Relaxed structures from a DFT study of an O vacancy near the interface of Al2O3 on cation-terminated In0.5Ga0.5As(001)

They can include metastable forms and reference structures, such as a clean host or a free molecule. Learned potentials proposed many of the starting structures, and made any amorphous part.

A periodic cell (Al58As48Ga28H2In28O97, charge -1, net moment 1 μB), relaxed in r2SCAN:
261
Lattice="11.849 0 0 0 11.7451 0 0.4268 0.5867 31.418" pbc="T T T"
In 0.446 0.175 0.051
O 7.906 10.641 0.129
Ga 6.24 5.882 0.221
Ga 2.69 3.377 0.268
In 11.389 6.646 0.328
In 6.146 0.106 0.427
Ga 2.912 9.238 0.923
Ga 8.942 9.288 0.879
As 4.284 4.933 1.58
As 7.523 1.918 1.679
As 10.138 4.83 1.702
As 1.653 1.744 1.841
As 7.385 7.586 1.773
As 1.49 7.57 1.876
As 10.504 10.846 1.878
As 4.413 10.736 2.025
In 11.824 3.3 3.072
In 5.817 3.357 3.069
Ga 8.957 0.47 3.186
Ga 2.999 6.182 3.263
Ga 8.812 6.215 3.25
In 11.872 9.217 3.345
Ga 2.973 0.444 3.409
In 5.961 9.099 3.351
As 10.258 1.924 4.701
As 1.589 4.706 4.667
As 7.46 4.717 4.683
As 10.226 7.689 4.71
As 7.607 10.664 4.671
As 4.391 1.908 4.759
As 4.285 7.693 4.769
As 1.655 10.632 4.813
In 5.989 0.362 6.146
In 11.869 6.217 6.128
In 11.841 0.401 6.15
Ga 2.961 3.304 6.183
Ga 8.868 3.32 6.164
In 5.932 6.215 6.172
Ga 8.912 9.182 6.164
Ga 2.986 9.166 6.256
As 10.271 4.758 7.631
As 7.543 7.702 7.634
As 10.281 10.638 7.636
As 1.619 1.823 7.654
As 7.563 1.818 7.662
As 4.34 4.752 7.655
As 1.606 7.67 7.661
As 4.389 10.645 7.658
Ga 8.93 0.341 9.107
Ga 3 0.351 9.097
In 5.956 3.289 9.107
In 11.863 3.285 9.108
Ga 2.987 6.208 9.101
Ga 8.924 6.232 9.079
In 5.956 9.153 9.122
In 11.859 9.154 9.102
As 4.37 1.807 10.576
As 10.303 1.786 10.595
As 1.62 4.763 10.574
As 7.58 4.763 10.567
As 4.375 7.638 10.578
As 10.297 7.653 10.586
As 1.625 10.617 10.559
As 7.581 10.601 10.584
In 6.015 0.366 12.027
Ga 2.994 3.289 11.995
Ga 8.953 3.292 12.016
Ga 2.969 9.1 11.97
Ga 8.926 9.102 12.033
In 11.899 0.314 12.077
In 6.006 6.21 12.077
In 11.899 6.207 12.088
As 4.374 10.552 13.356
As 1.635 1.866 13.486
As 7.608 1.861 13.497
As 4.386 4.705 13.489
As 10.289 10.533 13.508
As 10.336 4.691 13.555
As 7.63 7.636 13.585
As 1.643 7.694 13.556
Ga 3.055 0.314 14.741
Ga 8.975 0.344 14.894
Ga 3.033 6.167 14.932
In 5.967 9.188 14.892
In 5.946 3.241 15.001
In 11.921 3.265 15.102
Ga 8.997 6.108 15.067
In 11.786 9.034 15.066
As 1.607 10.727 16.204
As 4.506 1.49 16.316
As 7.465 10.788 16.311
As 4.493 7.598 16.373
As 10.376 1.619 16.493
As 7.632 4.57 16.525
As 1.773 4.737 16.491
As 10.381 7.46 16.683
Ga 2.898 9.08 17.402
Ga 8.764 9.128 17.492
Ga 3.089 2.926 17.609
In 6.405 6.471 17.786
In 0.434 0.504 18.007
Ga 8.891 2.855 17.993
O 1.546 8.011 18.157
In 6.109 0.409 18.268
In 0.503 6.2 18.312
O 7.384 8.18 18.383
O 1.656 2.125 18.57
O 7.906 1.49 18.897
O 4.37 3.328 18.925
H 9.645 3.754 19.01
O 2.838 10.028 19.092
O 8.786 10.156 19.128
O 3.428 6.018 19.507
O 4.363 0.691 19.57
Al 1.399 8.984 19.603
O 5.757 10.239 19.687
O 0.792 4.614 19.756
Al 4.632 4.827 19.775
O 6.117 5.826 19.78
Al 7.253 9.299 19.767
O 11.541 9.313 19.846
O 11.725 11.736 19.937
Al 1.21 2.945 20.063
Al 10.246 10.622 20.12
Al 4.08 10.78 20.141
Al 4.432 2.234 20.549
O 11.845 6.94 20.468
Al 8.088 1.443 20.716
O 11.525 2.478 20.797
O 6.339 2.168 20.852
Al 3.169 6.804 20.996
O 2.328 8.307 20.953
O 9.65 0.463 21.091
O 2.662 2.915 21.08
Al 0.536 5.495 21.242
O 7.256 8.189 21.188
Al 11.063 8.32 21.341
O 4.827 3.997 21.355
Al 6.263 6.69 21.356
O 9.642 9.532 21.424
O 8.636 3.063 21.473
Al 11.491 0.819 21.619
O 3.252 10.593 21.806
Al 10.361 3.259 21.927
Al 6.771 3.647 21.874
O 7.416 11.869 21.859
O 2.197 5.645 21.987
O 4.621 6.914 21.991
O 4.379 1.166 22.128
O 11.039 4.88 22.217
O 7.005 5.395 22.324
O 1.32 0.897 22.358
Al 3.137 4.057 22.434
O 9.957 7.358 22.464
Al 8.548 8.513 22.49
O 0.403 9.007 22.522
Al 2.22 9.221 22.49
Al 6.059 1.031 22.557
Al 9.055 11.416 22.766
Al 2.948 12.098 22.789
O 10.939 11.386 23.002
O 11.078 2.279 23.224
O 6.593 2.634 23.309
Al 10.361 5.991 23.479
O 1.663 3.718 23.591
O 4.226 4.726 23.685
O 2.941 8.066 23.652
O 8.589 9.91 23.667
Al 1.109 2.026 23.767
Al 3.856 6.525 23.808
O 7.658 7.617 23.812
Al 11.864 10.171 23.822
O 8.918 1.096 23.893
Al 7.393 5.905 24.005
O 1.838 10.276 24.094
O 9.043 5.09 24.192
O 2.879 1.276 24.319
O 6.257 12.126 24.312
Al 7.412 1.705 24.535
O 11.814 6.311 24.454
Al 1.241 5.053 24.741
O 5.308 6.745 24.777
Al 10.377 1.606 24.878
Al 2.447 8.925 25.132
Al 8.217 8.867 25.09
O 12.161 1.36 25.182
O 6.876 4.747 25.222
O 11.051 9.467 25.21
Al 5.104 4.689 25.255
O 2.687 5.889 25.258
O 6.394 9.457 25.392
O 9.508 7.484 25.56
Al 8.617 4.07 25.681
Al 11.451 7.701 25.737
Al 3.788 1.446 25.845
O 10.316 3.284 25.785
Al 6.15 11.162 25.804
O 4.696 3.028 25.941
Al 5.435 8.085 25.944
O 7.911 2.449 25.982
O 1.285 8.254 26.243
O 9.807 12.16 26.232
O 1.098 4.232 26.307
O 3.768 8.672 26.26
O 4.651 11.764 26.465
O 8.626 9.634 26.678
Al 10.325 10.43 26.667
Al 0.84 0.935 26.775
O 4.584 5.343 26.942
Al 2.671 5.042 27.033
O 12.181 11.059 26.982
O 2.477 1.422 27.069
Al 11.503 3.558 27.101
O 11.179 6.505 27.094
Al 9.415 6.612 27.089
O 8.749 5.005 27.209
O 6.577 7.429 27.174
O 7.028 11.958 27.166
Al 8.526 1.213 27.342
Al 2.658 8.01 27.645
Al 4.912 3.622 27.728
O 11.645 1.935 27.81
O 1.95 6.374 28.004
Al 7.645 8.826 28.048
O 3.168 3.737 28.184
Al 5.606 6.308 28.242
O 10.862 9.351 28.151
Al 5.497 12.018 28.326
O 4.995 2.024 28.411
O 8.632 2.603 28.448
O 6.284 4.607 28.53
Al 12.138 6.115 28.51
O 8.871 7.427 28.493
O 4.197 7.506 28.505
O 6.054 9.677 28.462
Al 0.461 10.247 28.517
Al 8.007 4.164 28.62
Al 3.177 1.863 28.709
O 11.794 4.383 28.696
O 2.046 9.428 28.708
O 9.369 12.029 28.804
O 3.791 11.813 29.077
Al 10.845 1.159 29.231
Al 10.008 8.453 29.465
Al 5.203 8.565 29.511
O 8.483 9.529 29.482
O 11.455 7.149 29.708
O 11.957 11.546 29.65
Al 3.035 10.468 29.801
Al 8.167 11.194 29.792
O 6.59 12.014 29.8
O 1.913 2.067 29.912
O 6.165 7.114 29.938
Al 0.719 3.401 30.027
O 11.239 2.289 30.541
O 4.187 9.388 30.652
H 4.238 3.355 30.781
O 1.509 4.612 31.025
O 10.415 8.81 31.191
In 8.762 4.434 31.341
O 2.187 10.85 31.285

A periodic cell (Al58As48Ga28H2In28O97, charge +2), relaxed in r2SCAN:
261
Lattice="11.849 0 0 0 11.7451 0 0.4268 0.5867 31.418" pbc="T T T"
In 0.547 0.088 0.085
O 7.897 10.584 0.119
Ga 2.665 3.335 0.218
In 11.486 6.616 0.253
In 9.353 2.757 0.426
Ga 5.852 6.247 0.376
In 6.072 11.687 0.4
Ga 8.981 9.25 0.835
Ga 2.942 9.145 0.915
As 4.268 4.845 1.601
As 10.326 4.802 1.743
As 1.694 1.716 1.834
As 7.445 1.672 1.786
As 7.436 7.523 1.769
As 1.52 7.495 1.878
As 10.527 10.794 1.873
As 4.415 10.633 2.059
In 5.882 3.366 3.14
In 0.084 3.23 3.222
Ga 9.002 0.308 3.31
Ga 3.017 6.141 3.316
Ga 8.819 6.091 3.278
In 0.059 9.16 3.35
Ga 2.995 0.39 3.421
In 5.991 9.019 3.397
As 4.435 1.849 4.742
As 10.289 1.844 4.734
As 1.66 4.67 4.736
As 7.503 4.661 4.741
As 10.252 7.612 4.673
As 7.62 10.562 4.728
As 4.312 7.63 4.794
As 1.676 10.586 4.81
In 6.014 0.312 6.192
In 11.882 0.334 6.211
Ga 3.03 3.242 6.232
Ga 8.92 3.242 6.228
In 5.956 6.172 6.237
In 11.887 6.179 6.17
Ga 8.953 9.087 6.204
Ga 3.006 9.127 6.279
As 10.307 10.567 7.65
As 1.659 1.779 7.669
As 7.588 1.766 7.685
As 4.378 4.697 7.69
As 10.304 4.71 7.651
As 1.629 7.637 7.669
As 7.574 7.652 7.664
As 4.409 10.597 7.668
Ga 3.03 0.309 9.13
Ga 8.96 0.284 9.136
In 11.904 3.244 9.144
Ga 3.012 6.173 9.126
Ga 8.956 6.184 9.118
In 11.89 9.11 9.147
In 5.993 3.242 9.161
In 5.984 9.12 9.156
As 10.328 1.746 10.598
As 4.391 1.768 10.596
As 1.644 4.739 10.587
As 7.608 4.732 10.586
As 4.398 7.605 10.586
As 10.319 7.614 10.605
As 1.649 10.589 10.572
As 7.601 10.572 10.601
Ga 3.018 3.266 12.016
Ga 8.981 3.262 12.033
Ga 2.994 9.076 11.988
In 6.039 0.339 12.061
In 11.925 0.287 12.1
In 6.033 6.187 12.099
In 11.925 6.179 12.119
Ga 8.948 9.073 12.056
As 4.388 10.534 13.37
As 7.627 1.849 13.507
As 1.649 1.852 13.495
As 4.409 4.687 13.493
As 10.304 10.518 13.514
As 10.353 4.665 13.564
As 7.644 7.623 13.598
As 1.66 7.686 13.562
Ga 3.069 0.304 14.752
Ga 8.995 0.336 14.903
Ga 3.06 6.165 14.927
In 5.983 9.181 14.914
In 5.967 3.232 15.018
In 11.927 3.24 15.12
Ga 9.013 6.092 15.073
In 11.806 9.033 15.079
As 1.609 10.739 16.215
As 4.511 1.49 16.325
As 7.475 10.8 16.314
As 4.493 7.603 16.383
As 10.376 1.607 16.517
As 7.649 4.569 16.534
As 1.792 4.731 16.461
As 10.383 7.467 16.681
Ga 2.902 9.098 17.415
Ga 8.781 9.154 17.502
Ga 3.088 2.934 17.604
In 6.429 6.491 17.764
In 0.438 0.503 18.038
Ga 8.891 2.855 18.013
In 0.517 6.216 18.24
O 1.541 8.03 18.151
In 6.106 0.425 18.273
O 7.392 8.205 18.377
O 1.639 2.153 18.561
O 7.884 1.517 18.944
O 4.358 3.367 18.923
H 9.648 3.752 19.029
O 2.81 10.055 19.1
O 8.763 10.206 19.141
O 3.397 6.072 19.505
O 4.358 0.732 19.595
Al 1.36 8.987 19.601
O 0.779 4.678 19.721
Al 7.231 9.34 19.738
O 5.736 10.279 19.667
Al 4.606 4.882 19.753
O 6.09 5.883 19.761
O 11.506 9.387 19.807
Al 1.184 3.002 20.033
O 11.664 11.816 19.983
Al 10.213 10.697 20.129
Al 4.058 10.815 20.133
Al 4.409 2.288 20.543
O 11.878 7.044 20.475
Al 8.055 1.515 20.758
O 11.504 2.554 20.787
O 6.318 2.238 20.908
Al 3.154 6.867 20.989
O 2.312 8.369 20.97
O 2.628 2.955 21.063
O 9.619 0.548 21.192
Al 0.545 5.572 21.198
O 7.242 8.262 21.18
O 4.789 4.065 21.345
Al 6.238 6.765 21.317
Al 11.049 8.415 21.317
O 8.603 3.143 21.505
O 9.649 9.642 21.458
Al 11.438 0.92 21.652
O 3.245 10.654 21.817
Al 10.34 3.343 21.898
Al 6.743 3.727 21.894
O 7.377 11.966 21.942
O 2.189 5.699 21.988
O 4.605 6.976 21.988
O 4.349 1.269 22.154
O 11.049 4.952 22.174
O 6.966 5.479 22.301
O 1.274 0.919 22.381
Al 3.124 4.103 22.395
O 9.939 7.457 22.429
Al 8.53 8.618 22.474
O 0.369 9.159 22.493
Al 2.196 9.293 22.492
Al 6.027 1.152 22.601
Al 2.932 12.161 22.762
Al 8.971 11.546 22.856
O 11.044 2.328 23.194
O 10.839 11.551 23.234
O 6.544 2.754 23.377
Al 10.371 6.082 23.387
O 1.655 3.751 23.568
O 2.915 8.112 23.65
O 4.197 4.765 23.676
O 8.549 10.001 23.697
Al 1.108 2.071 23.766
Al 3.845 6.573 23.773
O 7.647 7.708 23.798
Al 11.832 10.252 23.846
O 8.77 1.245 24.041
Al 7.347 6.01 23.957
O 9.037 5.183 24.061
O 1.804 10.314 24.135
O 2.856 1.282 24.328
O 6.152 0.51 24.392
O 11.796 6.37 24.413
Al 7.257 1.861 24.704
Al 1.218 5.101 24.677
Al 10.385 1.545 24.791
O 5.306 6.777 24.755
Al 8.221 8.913 25.086
Al 2.426 8.955 25.131
O 12.159 1.427 25.195
Al 5.109 4.689 25.196
O 6.89 4.8 25.155
O 2.649 5.928 25.242
O 11.045 9.486 25.227
O 6.393 9.488 25.416
Al 8.705 4.157 25.462
O 9.483 7.518 25.549
O 10.274 3.249 25.708
Al 11.442 7.721 25.707
Al 3.786 1.412 25.825
Al 6.143 11.183 25.807
O 4.717 2.999 25.908
Al 5.424 8.11 25.926
O 7.778 2.675 26.199
O 1.045 4.261 26.247
O 9.82 12.164 26.249
O 1.274 8.27 26.254
O 3.758 8.691 26.26
O 4.655 11.755 26.534
O 8.629 9.651 26.702
Al 10.338 10.416 26.681
Al 0.831 0.945 26.763
O 4.536 5.318 26.889
Al 11.465 3.553 27.025
O 8.779 4.98 27.048
Al 2.617 5.06 26.962
O 11.162 6.51 27.047
Al 9.401 6.604 27.044
O 12.161 11.082 27.028
O 2.477 1.39 27.068
O 7.042 12.015 27.148
O 6.563 7.411 27.164
Al 8.597 1.124 27.405
Al 2.641 8.003 27.612
Al 4.805 3.605 27.668
O 11.643 1.956 27.825
Al 7.782 3.762 27.842
O 1.939 6.37 27.988
Al 7.664 8.792 28.031
O 3.079 3.727 28.142
Al 5.591 6.25 28.157
O 10.869 9.354 28.19
Al 5.474 12.036 28.308
O 4.957 2.037 28.414
O 6.285 4.517 28.369
Al 12.122 6.112 28.442
O 6.083 9.657 28.448
O 8.744 2.55 28.546
O 8.871 7.391 28.467
O 4.201 7.462 28.468
O 11.772 4.383 28.636
Al 0.461 10.261 28.554
Al 3.145 1.83 28.702
O 2.046 9.422 28.715
O 9.387 11.952 28.832
O 3.789 11.815 29.125
Al 10.828 1.159 29.209
Al 5.211 8.529 29.442
Al 10.012 8.4 29.453
O 8.476 9.457 29.508
O 11.441 7.097 29.679
O 11.951 11.588 29.7
Al 3.07 10.421 29.793
Al 8.152 11.12 29.785
O 6.598 11.992 29.767
O 1.853 2.038 29.901
Al 0.761 3.436 29.915
O 6.14 7.067 29.977
O 11.139 2.404 30.529
O 4.231 9.336 30.633
H 4.207 3.367 30.7
O 1.493 4.605 30.988
O 10.452 8.754 31.182
O 2.211 10.757 31.284

A periodic cell (Al58As48Ga28H2In28O97, charge +2), relaxed in HSE06:
261
Lattice="11.849 0 0 0 11.7451 0 0.4268 0.5867 31.418" pbc="T T T"
In 0.552 0.083 0.084
O 7.876 10.565 0.111
Ga 2.655 3.324 0.212
In 11.465 6.616 0.254
Ga 5.841 6.238 0.378
In 6.076 11.68 0.403
In 9.367 2.746 0.45
Ga 8.964 9.239 0.826
Ga 2.937 9.142 0.894
As 4.267 4.827 1.609
As 1.683 1.71 1.835
As 7.446 1.666 1.787
As 10.332 4.795 1.751
As 7.426 7.514 1.781
As 1.508 7.495 1.869
As 10.521 10.781 1.864
As 4.416 10.622 2.054
In 5.884 3.357 3.144
In 0.085 3.224 3.231
Ga 8.999 0.299 3.31
Ga 3.01 6.138 3.311
Ga 8.819 6.084 3.284
In 0.054 9.156 3.346
Ga 2.995 0.381 3.417
In 5.985 9.015 3.401
As 4.437 1.842 4.74
As 10.291 1.835 4.734
As 1.655 4.668 4.738
As 7.497 4.654 4.744
As 10.256 7.608 4.675
As 7.613 10.555 4.731
As 4.311 7.623 4.794
As 1.669 10.58 4.807
In 6.011 0.307 6.192
In 11.882 0.328 6.21
Ga 3.03 3.237 6.233
Ga 8.919 3.234 6.23
In 5.953 6.166 6.236
In 11.885 6.174 6.172
Ga 8.951 9.081 6.206
Ga 3.002 9.121 6.279
As 1.653 1.774 7.668
As 7.581 1.759 7.687
As 4.381 4.692 7.691
As 10.307 4.705 7.651
As 1.623 7.631 7.671
As 7.567 7.644 7.664
As 4.41 10.592 7.667
As 10.31 10.563 7.65
Ga 3.028 0.304 9.13
Ga 8.959 0.28 9.138
In 11.903 3.239 9.143
Ga 3.012 6.169 9.129
Ga 8.954 6.179 9.12
In 11.889 9.107 9.146
In 5.992 3.238 9.16
In 5.982 9.115 9.154
As 10.332 1.742 10.598
As 4.394 1.764 10.595
As 1.639 4.732 10.589
As 7.602 4.726 10.588
As 4.402 7.603 10.588
As 10.322 7.612 10.604
As 1.644 10.584 10.574
As 7.594 10.566 10.601
Ga 3.016 3.258 12.018
Ga 8.979 3.255 12.035
Ga 2.994 9.073 11.992
In 6.035 0.334 12.059
In 11.925 0.285 12.1
In 6.033 6.183 12.098
In 11.925 6.178 12.115
Ga 8.946 9.07 12.057
As 4.39 10.534 13.375
As 1.646 1.844 13.5
As 7.619 1.84 13.508
As 4.412 4.683 13.491
As 10.307 10.518 13.513
As 10.355 4.666 13.559
As 7.639 7.619 13.598
As 1.655 7.681 13.563
Ga 3.068 0.299 14.767
Ga 8.991 0.329 14.906
Ga 3.06 6.158 14.928
In 5.983 9.178 14.911
In 5.966 3.231 15.014
In 11.924 3.242 15.11
Ga 9.014 6.09 15.072
In 11.808 9.038 15.074
As 1.6 10.736 16.231
As 4.52 1.493 16.333
As 7.472 10.788 16.321
As 4.496 7.601 16.378
As 10.372 1.619 16.509
As 7.641 4.57 16.53
As 1.786 4.722 16.462
As 10.395 7.464 16.673
Ga 2.901 9.088 17.421
Ga 8.781 9.136 17.504
Ga 3.087 2.929 17.618
In 6.422 6.486 17.767
In 0.42 0.52 18.031
Ga 8.875 2.852 18.016
In 0.522 6.212 18.237
O 1.545 8.02 18.162
In 6.11 0.417 18.272
O 7.391 8.192 18.378
O 1.635 2.151 18.57
O 4.353 3.363 18.938
O 7.869 1.514 18.951
H 9.63 3.753 19.036
O 2.829 10.037 19.105
O 8.773 10.184 19.139
O 3.397 6.061 19.519
O 4.376 0.726 19.602
Al 1.372 8.98 19.608
O 0.769 4.672 19.721
Al 7.236 9.329 19.735
O 5.749 10.279 19.669
Al 4.602 4.874 19.769
O 6.082 5.878 19.759
O 11.526 9.388 19.824
Al 1.186 3.001 20.041
O 11.644 11.819 19.963
Al 10.216 10.684 20.13
Al 4.069 10.81 20.136
O 11.878 7.037 20.474
Al 4.415 2.283 20.552
Al 8.056 1.512 20.764
O 11.51 2.546 20.797
O 6.321 2.24 20.92
Al 3.151 6.858 20.998
O 2.319 8.363 20.975
O 2.63 2.954 21.071
O 9.616 0.54 21.191
Al 0.541 5.566 21.195
O 7.242 8.253 21.178
Al 6.237 6.757 21.313
Al 11.059 8.407 21.32
O 4.791 4.058 21.357
O 9.653 9.622 21.447
O 8.609 3.138 21.506
Al 11.438 0.906 21.647
O 3.246 10.655 21.816
Al 10.345 3.334 21.901
Al 6.75 3.722 21.901
O 2.182 5.692 21.991
O 4.606 6.968 21.988
O 7.384 11.975 21.955
O 4.357 1.263 22.161
O 11.049 4.945 22.176
O 6.971 5.476 22.297
O 1.276 0.918 22.379
Al 3.123 4.104 22.4
O 9.943 7.45 22.429
Al 8.535 8.611 22.468
O 0.376 9.143 22.499
Al 2.201 9.291 22.491
Al 6.034 1.157 22.608
Al 2.932 12.161 22.762
Al 8.981 11.549 22.856
O 11.045 2.327 23.203
O 10.852 11.537 23.204
O 6.558 2.753 23.382
Al 10.375 6.079 23.387
O 1.657 3.747 23.573
O 2.922 8.111 23.644
O 4.195 4.772 23.677
O 8.558 9.996 23.685
Al 1.102 2.068 23.761
Al 3.849 6.575 23.772
O 7.649 7.71 23.798
Al 11.837 10.245 23.837
O 8.787 1.237 24.049
Al 7.355 6.012 23.95
O 9.039 5.187 24.061
O 1.808 10.306 24.126
O 2.854 1.277 24.329
O 6.166 0.515 24.402
O 11.795 6.367 24.415
Al 7.275 1.858 24.702
Al 1.221 5.103 24.673
Al 10.385 1.57 24.809
O 5.302 6.786 24.759
O 6.888 4.813 25.149
Al 2.427 8.949 25.12
Al 8.227 8.919 25.08
O 12.156 1.439 25.198
Al 5.107 4.704 25.196
O 2.649 5.93 25.239
O 11.053 9.494 25.227
O 6.399 9.499 25.422
Al 8.702 4.169 25.462
O 9.49 7.526 25.544
O 10.273 3.263 25.716
Al 11.442 7.726 25.703
Al 3.784 1.426 25.825
Al 6.149 11.194 25.82
O 4.706 3.016 25.907
Al 5.426 8.12 25.926
O 7.779 2.691 26.186
O 1.041 4.276 26.246
O 1.277 8.273 26.245
O 3.758 8.702 26.25
O 9.824 12.179 26.264
O 4.665 11.781 26.539
O 8.638 9.658 26.692
Al 10.344 10.425 26.678
Al 0.829 0.96 26.765
O 4.53 5.33 26.887
Al 11.468 3.567 27.028
O 8.774 4.995 27.043
Al 2.613 5.072 26.958
O 11.161 6.524 27.048
Al 9.402 6.616 27.04
O 12.158 11.1 27.028
O 2.476 1.399 27.066
O 6.565 7.418 27.161
O 7.046 12.03 27.159
Al 8.6 1.139 27.418
Al 2.643 8.015 27.601
Al 4.795 3.622 27.661
O 11.645 1.971 27.828
Al 7.772 3.776 27.826
O 1.941 6.385 27.983
Al 7.673 8.8 28.023
O 3.073 3.74 28.135
Al 5.589 6.26 28.147
O 10.878 9.369 28.188
Al 5.475 12.073 28.309
O 4.95 2.062 28.417
O 6.277 4.53 28.356
Al 12.125 6.124 28.438
O 8.721 2.567 28.538
O 8.875 7.403 28.461
O 4.204 7.475 28.453
O 6.102 9.653 28.456
Al 0.466 10.276 28.548
O 11.775 4.396 28.634
Al 3.141 1.847 28.698
O 2.052 9.441 28.699
O 9.383 11.979 28.85
O 3.794 11.834 29.118
Al 10.836 1.165 29.211
Al 10.018 8.409 29.444
Al 5.215 8.53 29.433
O 8.492 9.473 29.49
O 11.453 7.108 29.678
O 11.954 11.597 29.699
Al 3.08 10.434 29.776
Al 8.14 11.126 29.775
O 6.591 12.007 29.772
O 1.846 2.043 29.894
Al 0.754 3.438 29.911
O 6.124 7.066 29.983
O 11.127 2.417 30.525
O 4.228 9.34 30.615
H 4.207 3.357 30.698
O 1.488 4.595 30.99
O 10.432 8.735 31.181
O 2.221 10.769 31.266
